Relaxed structures from a DFT study of As substituting for Si at the Σ7 (321)[-111] symmetric tilt grain boundary in diamond-cubic Si

They can include metastable forms and reference structures, such as a clean host or a free molecule. Learned potentials proposed many of the starting structures, and made any amorphous part.

A periodic cell (AsSi251), relaxed in r2SCAN:
252
Lattice="12.5729 -5.8805 0 3.1432 11.7609 0 0 0 30.6674" pbc="T T T"
Si 6.683 -1.775 0.158
Si 3.54 4.106 0.159
Si 12.97 4.106 0.157
Si 5.885 0.251 0.955
Si 2.742 6.132 0.956
Si 12.171 6.131 0.955
Si 3.564 0.426 1.092
Si 12.994 0.427 1.092
Si 9.85 6.307 1.092
Si 13.017 -3.335 1.235
Si 9.874 2.546 1.235
Si 6.73 8.426 1.235
Si 2.78 2.523 1.688
Si 12.21 2.523 1.687
Si 9.067 8.403 1.688
Si 9.797 -1.374 2.041
Si 6.654 4.507 2.041
Si 3.511 10.387 2.041
Si 12.13 -1.381 2.211
Si 8.986 4.499 2.211
Si 5.843 10.38 2.21
Si 12.26 -5.076 2.736
Si 9.117 0.804 2.735
Si 5.974 6.685 2.736
Si 6.791 0.822 2.991
Si 3.648 6.704 2.992
Si 13.078 6.703 2.991
Si 9.049 -2.964 3.618
Si 5.906 2.916 3.618
Si 2.763 8.799 3.62
Si 6.702 -2.932 3.812
Si 3.559 2.949 3.811
Si 12.989 2.949 3.81
Si 3.56 -0.885 4.371
Si 12.99 -0.885 4.372
Si 5.93 -0.824 4.443
Si 9.846 4.995 4.372
Si 2.787 5.057 4.444
Si 12.217 5.057 4.443
Si 0.437 1.224 5
Si 9.867 1.224 4.999
Si 6.723 7.104 5
Si 2.776 1.206 5.155
Si 12.206 1.207 5.153
Si 9.063 7.087 5.156
Si 12.222 -2.573 5.806
Si 9.862 -2.529 5.787
Si 9.078 3.308 5.805
Si 6.718 3.352 5.787
Si 3.576 9.236 5.789
Si 5.936 9.189 5.806
Si 9.07 -0.436 6.514
Si 5.928 5.444 6.515
Si 15.357 5.448 6.519
Si 6.712 -0.411 6.602
Si 3.569 5.471 6.603
Si 12.998 5.47 6.602
Si 9.065 -4.181 7.275
Si 3.566 1.646 7.327
Si 12.997 1.648 7.324
Si 5.922 1.699 7.273
Si 9.853 7.526 7.329
Si 2.779 7.582 7.273
Si 5.928 -2.113 8.024
Si 13.005 -2.145 7.992
Si 9.859 3.734 7.991
Si 2.785 3.767 8.023
Si 12.213 3.768 8.022
Si 6.717 9.616 7.992
Si 12.214 -0.058 8.749
Si 0.425 -0.033 8.734
Si 9.854 -0.039 8.727
Si 6.712 5.841 8.727
Si 2.785 -0.057 8.754
Si 9.072 5.821 8.755
Si 9.848 -3.754 9.446
Si 12.207 -3.816 9.439
Si 6.705 2.125 9.444
Si 9.063 2.055 9.429
Si 5.922 7.936 9.43
Si 3.564 8.011 9.443
Si 6.705 -1.677 10.204
Si 9.054 -1.682 10.249
Si 3.565 4.205 10.201
Si 5.914 4.198 10.25
Si 12.992 4.208 10.199
Si 2.767 10.083 10.253
Si 3.579 0.361 10.932
Si 13.013 0.37 10.923
Si 5.937 0.463 10.901
Si 9.866 6.24 10.934
Si 2.799 6.345 10.896
Si 12.224 6.343 10.902
Si 12.985 -3.407 11.617
Si 2.782 2.468 11.582
Si 9.834 2.459 11.603
Si 12.204 2.468 11.574
Si 6.697 8.345 11.6
Si 9.066 8.346 11.582
Si 12.144 -1.315 12.341
Si 9.015 4.537 12.348
Si 5.872 10.423 12.347
Si 9.819 -1.273 12.486
Si 6.689 4.613 12.482
Si 3.547 10.504 12.485
Si 6.721 0.925 13.082
Si 3.601 6.823 13.068
Si 13.013 6.803 13.082
Si 12.227 -5.01 13.178
Si 9.077 0.856 13.165
Si 5.955 6.743 13.168
Si 6.838 -3 13.685
Si 3.708 2.87 13.685
Si 13.145 2.882 13.665
Si 9.121 -2.911 14.06
Si 5.991 2.979 14.061
Si 2.85 8.864 14.06
Si 5.897 -0.943 14.181
Si 2.792 4.946 14.159
Si 12.19 4.932 14.185
Si 13.112 -1.671 14.417
Si 3.628 -1.656 14.458
Si 9.918 4.22 14.463
Si 12.999 -3.959 15.183
Si 9.824 1.911 15.17
Si 6.714 7.802 15.168
Si 2.738 1.771 15.489
Si 12.131 1.849 15.482
Si 9.024 7.653 15.49
Si 3.532 -0.256 16.29
As 12.96 -0.23 16.29
Si 9.822 5.627 16.29
Si 5.855 -0.427 16.423
Si 2.774 5.446 16.399
Si 12.144 5.458 16.425
Si 8.974 -2.552 16.564
Si 5.839 3.341 16.567
Si 2.695 9.223 16.564
Si 6.638 -2.524 17.021
Si 3.498 3.338 17.032
Si 12.938 3.373 17.044
Si 12.192 -4.51 17.385
Si 9.045 1.376 17.383
Si 5.906 7.247 17.371
Si 6.713 1.379 17.548
Si 9.863 -4.499 17.552
Si 3.569 7.271 17.551
Si 9.725 -0.806 18.061
Si 6.591 5.076 18.076
Si 3.45 10.957 18.079
Si 2.631 -0.824 18.328
Si 8.917 5.059 18.328
Si 12.045 -0.833 18.385
Si 12.959 -2.928 18.958
Si 9.799 2.966 18.957
Si 6.655 8.84 18.952
Si 9.004 8.808 19.144
Si 2.728 2.929 19.16
Si 12.144 2.935 19.157
Si 5.865 0.883 19.712
Si 2.726 6.761 19.715
Si 12.149 6.763 19.712
Si 3.497 0.817 19.783
Si 12.932 0.838 19.792
Si 9.779 6.704 19.781
Si 8.993 -1.227 20.337
Si 5.85 4.654 20.34
Si 15.274 4.655 20.34
Si 6.648 -1.21 20.485
Si 3.512 4.672 20.5
Si 12.936 4.676 20.498
Si 9.777 -3.31 21.144
Si 12.135 -3.349 21.13
Si 8.993 2.528 21.127
Si 6.634 2.57 21.145
Si 5.854 8.407 21.125
Si 3.495 8.454 21.145
Si 0.359 0.437 21.851
Si 2.717 0.41 21.943
Si 9.784 0.436 21.852
Si 12.14 0.406 21.946
Si 6.644 6.316 21.853
Si 9.002 6.291 21.942
Si 12.939 -1.7 22.615
Si 9.793 4.181 22.613
Si 6.654 10.061 22.609
Si 5.867 -1.647 22.662
Si 2.721 4.233 22.671
Si 12.147 4.234 22.669
Si 8.999 -3.735 23.331
Si 5.856 2.145 23.331
Si 2.713 8.025 23.33
Si 3.503 2.112 23.363
Si 12.932 2.114 23.362
Si 9.789 7.993 23.362
Si 9.004 0.038 24.066
Si 6.645 0.058 24.091
Si 3.502 5.94 24.094
Si 5.862 5.919 24.066
Si 12.931 5.939 24.092
Si 15.292 5.921 24.064
Si 9.795 -2.055 24.768
Si 12.154 -2.127 24.785
Si 6.652 3.825 24.769
Si 9.01 3.754 24.783
Si 5.869 9.634 24.78
Si 3.51 9.707 24.766
Si 2.726 1.676 25.543
Si 12.155 1.676 25.542
Si 9.013 7.557 25.542
Si 12.95 -4.199 25.589
Si 9.806 1.682 25.588
Si 6.664 7.563 25.588
Si 3.491 -0.464 26.24
Si 12.92 -0.463 26.241
Si 9.777 5.418 26.24
Si 5.849 -0.362 26.269
Si 2.705 5.519 26.271
Si 12.135 5.519 26.27
Si 6.652 -2.464 26.922
Si 9.023 -2.462 26.942
Si 3.509 3.416 26.922
Si 5.879 3.419 26.942
Si 12.94 3.416 26.92
Si 2.737 9.3 26.94
Si 9.845 -4.542 27.683
Si 6.701 1.338 27.682
Si 3.559 7.22 27.683
Si 12.17 -4.615 27.819
Si 9.027 1.266 27.818
Si 5.884 7.147 27.818
Si 2.7 -0.927 28.419
Si 12.129 -0.927 28.42
Si 8.986 4.954 28.419
Si 9.772 -0.86 28.509
Si 6.628 5.021 28.509
Si 3.485 10.901 28.509
Si 2.583 2.999 29.021
Si 12.013 2.998 29.02
Si 8.869 8.879 29.021
Si 12.872 -2.979 29.392
Si 9.729 2.902 29.391
Si 6.586 8.783 29.392
Si 3.527 0.942 29.516
Si 12.957 0.942 29.517
Si 9.813 6.822 29.516
Si 5.797 1.655 29.794
Si 2.654 7.536 29.794
Si 12.083 7.535 29.794
Si 8.992 -1.922 30.503
Si 5.849 3.959 30.503
Si 2.706 9.84 30.502

A periodic cell (AsSi251, net moment 0.3 μB), relaxed in r2SCAN:
252
Lattice="12.5729 -5.8805 0 3.1432 11.7609 0 0 0 30.6674" pbc="T T T"
Si 6.681 -1.775 0.157
Si 3.537 4.106 0.157
Si 12.967 4.106 0.158
Si 5.883 0.251 0.954
Si 2.74 6.132 0.953
Si 12.168 6.131 0.956
Si 3.561 0.426 1.09
Si 12.991 0.426 1.09
Si 9.847 6.307 1.091
Si 13.014 -3.336 1.234
Si 9.871 2.545 1.233
Si 6.728 8.425 1.234
Si 2.777 2.522 1.686
Si 12.207 2.522 1.686
Si 9.064 8.403 1.687
Si 9.795 -1.375 2.04
Si 6.651 4.506 2.04
Si 3.508 10.387 2.04
Si 12.127 -1.382 2.209
Si 8.983 4.498 2.21
Si 5.84 10.379 2.209
Si 12.257 -5.077 2.736
Si 9.115 0.803 2.734
Si 5.972 6.684 2.735
Si 6.789 0.821 2.99
Si 3.646 6.702 2.989
Si 13.075 6.701 2.992
Si 9.047 -2.965 3.618
Si 5.904 2.915 3.617
Si 2.761 8.796 3.617
Si 6.7 -2.933 3.81
Si 3.556 2.946 3.81
Si 12.987 2.947 3.809
Si 3.558 -0.887 4.37
Si 12.988 -0.886 4.37
Si 5.928 -0.825 4.442
Si 9.844 4.994 4.37
Si 2.785 5.055 4.441
Si 12.215 5.053 4.445
Si 0.435 1.222 4.999
Si 9.865 1.222 4.997
Si 6.722 7.103 4.998
Si 2.774 1.204 5.154
Si 12.204 1.205 5.154
Si 9.061 7.085 5.153
Si 12.221 -2.574 5.805
Si 9.86 -2.53 5.787
Si 9.077 3.306 5.804
Si 6.717 3.35 5.786
Si 3.574 9.231 5.785
Si 5.934 9.187 5.805
Si 9.069 -0.438 6.513
Si 5.927 5.443 6.513
Si 15.356 5.442 6.514
Si 6.71 -0.413 6.601
Si 3.567 5.467 6.601
Si 12.997 5.466 6.606
Si 9.064 -4.184 7.272
Si 3.565 1.643 7.326
Si 12.995 1.644 7.326
Si 5.92 1.697 7.273
Si 9.852 7.524 7.324
Si 2.777 7.577 7.271
Si 5.927 -2.116 8.022
Si 13.002 -2.148 7.991
Si 9.858 3.733 7.991
Si 2.783 3.765 8.021
Si 12.211 3.763 8.028
Si 6.716 9.614 7.991
Si 0.425 -0.041 8.727
Si 9.853 -0.041 8.726
Si 6.711 5.841 8.726
Si 2.786 -0.06 8.756
Si 12.213 -0.059 8.752
Si 9.072 5.821 8.752
Si 9.849 -3.757 9.442
Si 12.208 -3.827 9.43
Si 6.701 2.123 9.445
Si 9.061 2.053 9.428
Si 5.921 7.935 9.43
Si 3.563 8.005 9.44
Si 6.704 -1.68 10.2
Si 9.053 -1.685 10.246
Si 3.563 4.202 10.198
Si 5.909 4.199 10.247
Si 12.992 4.204 10.21
Si 2.767 10.076 10.249
Si 3.58 0.361 10.934
Si 13.012 0.358 10.93
Si 5.94 0.459 10.902
Si 9.865 6.244 10.93
Si 2.797 6.342 10.896
Si 12.224 6.345 10.903
Si 12.987 -3.422 11.601
Si 2.783 2.468 11.583
Si 9.826 2.465 11.604
Si 12.195 2.455 11.583
Si 6.695 8.344 11.602
Si 9.064 8.347 11.583
Si 12.155 -1.343 12.334
Si 9.001 4.545 12.339
Si 5.869 10.422 12.348
Si 9.831 -1.271 12.478
Si 6.676 4.615 12.481
Si 3.54 10.497 12.479
Si 6.727 0.928 13.085
Si 3.587 6.806 13.074
Si 13.027 6.828 13.074
Si 12.236 -5.015 13.173
Si 9.089 0.858 13.166
Si 5.944 6.747 13.171
Si 6.842 -2.997 13.683
Si 3.703 2.883 13.686
Si 13.143 2.95 13.656
Si 9.125 -2.894 14.059
Si 5.99 2.981 14.06
Si 2.851 8.854 14.063
Si 5.897 -0.941 14.178
Si 2.762 4.945 14.176
Si 12.167 4.979 14.179
Si 13.067 -1.654 14.44
Si 3.627 -1.651 14.459
Si 9.906 4.25 14.45
Si 13 -3.953 15.169
Si 9.792 1.96 15.164
Si 6.714 7.807 15.168
Si 2.736 1.781 15.488
As 12.173 1.782 15.501
Si 9.024 7.664 15.49
Si 12.995 -0.309 16.308
Si 3.533 -0.245 16.287
Si 9.812 5.636 16.292
Si 5.856 -0.421 16.419
Si 2.739 5.463 16.417
Si 12.132 5.47 16.422
Si 8.975 -2.543 16.566
Si 5.837 3.35 16.563
Si 2.715 9.22 16.567
Si 6.64 -2.516 17.021
Si 3.499 3.358 17.022
Si 12.967 3.407 17.059
Si 12.196 -4.5 17.375
Si 9.053 1.375 17.387
Si 5.918 7.26 17.376
Si 6.718 1.39 17.535
Si 9.867 -4.493 17.552
Si 3.589 7.266 17.552
Si 9.729 -0.806 18.074
Si 6.587 5.082 18.076
Si 3.449 10.968 18.078
Si 2.635 -0.817 18.325
Si 12.049 -0.812 18.343
Si 8.911 5.064 18.329
Si 12.948 -2.91 18.951
Si 9.796 2.97 18.957
Si 6.661 8.85 18.955
Si 2.721 2.939 19.146
Si 9.007 8.818 19.145
Si 12.141 2.926 19.153
Si 5.867 0.891 19.703
Si 2.726 6.769 19.712
Si 12.148 6.768 19.709
Si 3.496 0.83 19.777
Si 12.928 0.828 19.786
Si 9.776 6.71 19.78
Si 8.985 -1.223 20.34
Si 5.846 4.661 20.338
Si 15.275 4.658 20.338
Si 6.645 -1.201 20.49
Si 3.507 4.676 20.495
Si 12.936 4.679 20.486
Si 9.775 -3.306 21.143
Si 12.135 -3.345 21.123
Si 8.992 2.532 21.128
Si 6.631 2.576 21.142
Si 5.852 8.412 21.124
Si 3.493 8.456 21.146
Si 0.355 0.442 21.849
Si 2.715 0.416 21.937
Si 9.783 0.439 21.851
Si 12.141 0.414 21.943
Si 6.64 6.32 21.852
Si 8.999 6.295 21.94
Si 12.935 -1.695 22.612
Si 9.791 4.186 22.612
Si 6.647 10.067 22.609
Si 5.86 -1.641 22.663
Si 2.717 4.238 22.666
Si 12.146 4.235 22.66
Si 8.995 -3.731 23.329
Si 5.852 2.149 23.328
Si 2.71 8.029 23.331
Si 3.498 2.117 23.361
Si 12.929 2.116 23.363
Si 9.785 7.998 23.361
Si 9.001 0.042 24.065
Si 6.641 0.062 24.091
Si 3.497 5.942 24.092
Si 5.859 5.924 24.065
Si 12.928 5.941 24.087
Si 15.289 5.924 24.063
Si 9.791 -2.053 24.768
Si 12.15 -2.123 24.782
Si 6.648 3.828 24.768
Si 9.007 3.757 24.782
Si 5.864 9.639 24.78
Si 3.506 9.71 24.767
Si 2.722 1.68 25.541
Si 12.152 1.68 25.542
Si 9.008 7.56 25.541
Si 12.946 -4.195 25.587
Si 9.802 1.685 25.587
Si 6.66 7.566 25.588
Si 3.486 -0.461 26.239
Si 12.916 -0.461 26.24
Si 9.773 5.42 26.239
Si 5.845 -0.359 26.269
Si 2.701 5.521 26.269
Si 12.132 5.521 26.266
Si 6.648 -2.462 26.921
Si 9.019 -2.459 26.941
Si 3.505 3.419 26.921
Si 5.875 3.421 26.941
Si 12.935 3.419 26.921
Si 2.732 9.302 26.94
Si 9.841 -4.54 27.681
Si 6.697 1.341 27.681
Si 3.554 7.222 27.682
Si 12.166 -4.612 27.817
Si 9.023 1.268 27.817
Si 5.88 7.149 27.818
Si 2.696 -0.925 28.418
Si 12.126 -0.926 28.419
Si 8.983 4.955 28.418
Si 9.768 -0.858 28.509
Si 6.624 5.022 28.508
Si 3.481 10.903 28.508
Si 2.579 2.999 29.019
Si 12.009 3 29.019
Si 8.866 8.879 29.02
Si 12.868 -2.977 29.392
Si 9.726 2.904 29.391
Si 6.582 8.784 29.392
Si 3.523 0.943 29.515
Si 12.953 0.943 29.515
Si 9.81 6.823 29.516
Si 5.793 1.656 29.793
Si 2.65 7.537 29.793
Si 12.08 7.535 29.794
Si 8.989 -1.922 30.502
Si 5.846 3.96 30.502
Si 2.703 9.841 30.502

A periodic cell (AsSi251), relaxed in r2SCAN:
252
Lattice="12.5729 -5.8805 0 3.1432 11.7609 0 0 0 30.6674" pbc="T T T"
Si 6.681 -1.774 0.157
Si 3.538 4.107 0.157
Si 12.968 4.106 0.157
Si 5.883 0.252 0.954
Si 2.74 6.132 0.955
Si 12.17 6.132 0.954
Si 3.562 0.427 1.091
Si 12.991 0.427 1.091
Si 9.848 6.308 1.09
Si 13.015 -3.334 1.234
Si 9.871 2.546 1.233
Si 6.728 8.426 1.234
Si 2.778 2.524 1.686
Si 12.207 2.524 1.686
Si 9.064 8.404 1.686
Si 9.795 -1.374 2.04
Si 6.652 4.507 2.04
Si 3.508 10.387 2.04
Si 12.127 -1.381 2.21
Si 8.984 4.5 2.209
Si 5.84 10.38 2.209
Si 12.258 -5.076 2.734
Si 9.114 0.804 2.734
Si 5.971 6.685 2.735
Si 6.789 0.823 2.99
Si 3.645 6.703 2.991
Si 13.075 6.703 2.99
Si 9.047 -2.964 3.618
Si 5.904 2.917 3.617
Si 2.76 8.797 3.618
Si 6.699 -2.932 3.81
Si 3.556 2.949 3.81
Si 12.986 2.949 3.81
Si 3.557 -0.885 4.37
Si 12.987 -0.885 4.371
Si 5.928 -0.824 4.442
Si 9.844 4.995 4.37
Si 2.785 5.056 4.444
Si 12.214 5.057 4.442
Si 0.434 1.223 4.998
Si 9.864 1.224 4.998
Si 6.721 7.104 4.999
Si 2.774 1.206 5.154
Si 12.204 1.207 5.154
Si 9.06 7.087 5.154
Si 12.219 -2.573 5.805
Si 9.859 -2.529 5.787
Si 9.076 3.308 5.805
Si 6.716 3.352 5.787
Si 3.572 9.232 5.787
Si 5.932 9.188 5.805
Si 9.068 -0.436 6.513
Si 5.926 5.444 6.515
Si 15.354 5.444 6.514
Si 6.709 -0.411 6.602
Si 3.567 5.469 6.604
Si 12.996 5.469 6.602
Si 9.063 -4.182 7.274
Si 3.564 1.645 7.326
Si 12.993 1.646 7.327
Si 5.919 1.699 7.273
Si 9.85 7.526 7.326
Si 2.776 7.579 7.274
Si 5.925 -2.114 8.022
Si 13.001 -2.146 7.992
Si 9.858 3.734 7.991
Si 2.782 3.766 8.025
Si 12.211 3.767 8.024
Si 6.714 9.615 7.991
Si 0.422 -0.04 8.727
Si 9.851 -0.039 8.726
Si 6.711 5.842 8.728
Si 2.782 -0.058 8.753
Si 12.212 -0.059 8.753
Si 9.072 5.822 8.755
Si 9.847 -3.755 9.445
Si 12.206 -3.826 9.431
Si 6.704 2.127 9.444
Si 9.063 2.055 9.43
Si 5.92 7.937 9.432
Si 3.561 8.007 9.444
Si 6.703 -1.678 10.2
Si 9.051 -1.682 10.249
Si 3.561 4.205 10.204
Si 12.989 4.204 10.204
Si 5.909 4.199 10.252
Si 2.765 10.079 10.251
Si 3.579 0.362 10.93
Si 13.006 0.363 10.931
Si 5.938 0.462 10.898
Si 9.868 6.243 10.932
Si 2.792 6.344 10.9
Si 12.228 6.344 10.906
Si 12.977 -3.417 11.605
Si 2.774 2.464 11.581
Si 9.834 2.462 11.603
Si 12.204 2.466 11.584
Si 6.696 8.346 11.604
Si 9.065 8.347 11.584
Si 12.148 -1.338 12.34
Si 9.017 4.544 12.346
Si 5.87 10.425 12.343
Si 9.823 -1.266 12.481
Si 6.691 4.625 12.48
Si 3.545 10.493 12.482
Si 6.729 0.922 13.078
Si 3.588 6.816 13.076
Si 13.017 6.809 13.088
Si 12.235 -5.019 13.174
Si 9.086 0.863 13.173
Si 5.945 6.749 13.175
Si 6.844 -2.998 13.685
Si 3.709 2.897 13.679
Si 13.129 2.883 13.683
Si 5.994 2.978 14.047
Si 9.128 -2.9 14.059
Si 2.839 8.859 14.058
Si 5.903 -0.94 14.18
Si 2.744 4.946 14.16
Si 12.188 4.941 14.183
Si 3.631 -1.637 14.457
Si 13.05 -1.647 14.453
Si 9.917 4.229 14.458
Si 12.995 -3.946 15.175
Si 9.857 1.927 15.166
Si 6.718 7.816 15.169
Si 2.741 1.755 15.459
Si 12.168 1.782 15.491
Si 9.027 7.66 15.491
Si 12.95 -0.252 16.288
Si 3.552 -0.247 16.303
Si 9.825 5.634 16.285
Si 5.872 -0.428 16.422
Si 2.701 5.499 16.387
Si 12.147 5.455 16.425
Si 8.985 -2.543 16.566
Si 5.911 3.336 16.561
Si 2.692 9.205 16.566
Si 6.65 -2.525 17.024
As 3.506 3.366 17.05
Si 12.931 3.358 17.025
Si 12.197 -4.516 17.378
Si 9.065 1.38 17.375
Si 5.92 7.263 17.376
Si 9.867 -4.498 17.545
Si 6.737 1.367 17.555
Si 3.594 7.261 17.562
Si 9.735 -0.802 18.071
Si 6.601 5.093 18.085
Si 3.45 10.948 18.074
Si 2.631 -0.825 18.329
Si 12.059 -0.819 18.331
Si 8.927 5.056 18.322
Si 12.927 -2.917 18.952
Si 9.809 2.966 18.956
Si 6.669 8.848 18.958
Si 12.154 2.933 19.149
Si 9.014 8.813 19.148
Si 2.686 2.921 19.217
Si 5.876 0.884 19.715
Si 2.72 6.765 19.714
Si 12.155 6.763 19.707
Si 3.508 0.813 19.778
Si 12.923 0.826 19.782
Si 9.784 6.705 19.779
Si 8.992 -1.222 20.336
Si 5.853 4.656 20.341
Si 15.275 4.656 20.337
Si 6.655 -1.209 20.494
Si 3.517 4.686 20.502
Si 12.937 4.675 20.492
Si 12.138 -3.354 21.131
Si 9.776 -3.307 21.14
Si 9.001 2.529 21.125
Si 6.642 2.573 21.147
Si 5.854 8.41 21.124
Si 3.495 8.454 21.144
Si 0.359 0.435 21.85
Si 2.716 0.416 21.941
Si 9.788 0.437 21.85
Si 12.145 0.412 21.942
Si 6.647 6.321 21.852
Si 9.006 6.291 21.939
Si 12.937 -1.697 22.612
Si 9.797 4.182 22.611
Si 6.655 10.065 22.608
Si 5.867 -1.645 22.665
Si 2.718 4.23 22.669
Si 12.152 4.235 22.664
Si 9 -3.733 23.328
Si 5.858 2.147 23.332
Si 2.712 8.028 23.329
Si 3.506 2.113 23.363
Si 12.933 2.115 23.361
Si 9.79 7.994 23.36
Si 9.007 0.04 24.064
Si 6.646 0.06 24.091
Si 3.503 5.942 24.089
Si 5.864 5.921 24.064
Si 12.932 5.941 24.09
Si 15.292 5.92 24.064
Si 9.795 -2.054 24.767
Si 12.154 -2.125 24.782
Si 6.654 3.828 24.768
Si 9.012 3.756 24.781
Si 5.868 9.639 24.779
Si 3.51 9.707 24.767
Si 2.726 1.677 25.543
Si 12.156 1.678 25.541
Si 9.012 7.559 25.54
Si 12.949 -4.198 25.587
Si 9.807 1.683 25.587
Si 6.663 7.566 25.585
Si 3.49 -0.462 26.24
Si 12.92 -0.461 26.239
Si 9.777 5.419 26.239
Si 5.849 -0.36 26.268
Si 2.705 5.52 26.267
Si 12.135 5.521 26.268
Si 6.652 -2.463 26.92
Si 9.022 -2.46 26.94
Si 3.509 3.418 26.92
Si 5.879 3.421 26.941
Si 12.938 3.418 26.92
Si 2.736 9.301 26.94
Si 9.844 -4.54 27.681
Si 6.701 1.34 27.682
Si 3.558 7.221 27.68
Si 12.169 -4.613 27.817
Si 9.026 1.268 27.817
Si 5.883 7.149 27.816
Si 2.699 -0.925 28.419
Si 12.129 -0.925 28.418
Si 8.986 4.955 28.418
Si 9.77 -0.859 28.508
Si 6.628 5.023 28.508
Si 3.484 10.902 28.508
Si 2.581 3 29.019
Si 12.011 3 29.019
Si 8.868 8.88 29.019
Si 12.871 -2.977 29.391
Si 9.728 2.904 29.39
Si 6.584 8.784 29.39
Si 3.526 0.944 29.515
Si 12.955 0.943 29.515
Si 9.812 6.824 29.515
Si 5.796 1.657 29.793
Si 2.652 7.536 29.793
Si 12.082 7.536 29.793
Si 8.99 -1.92 30.501
Si 5.847 3.961 30.501
Si 2.704 9.84 30.501
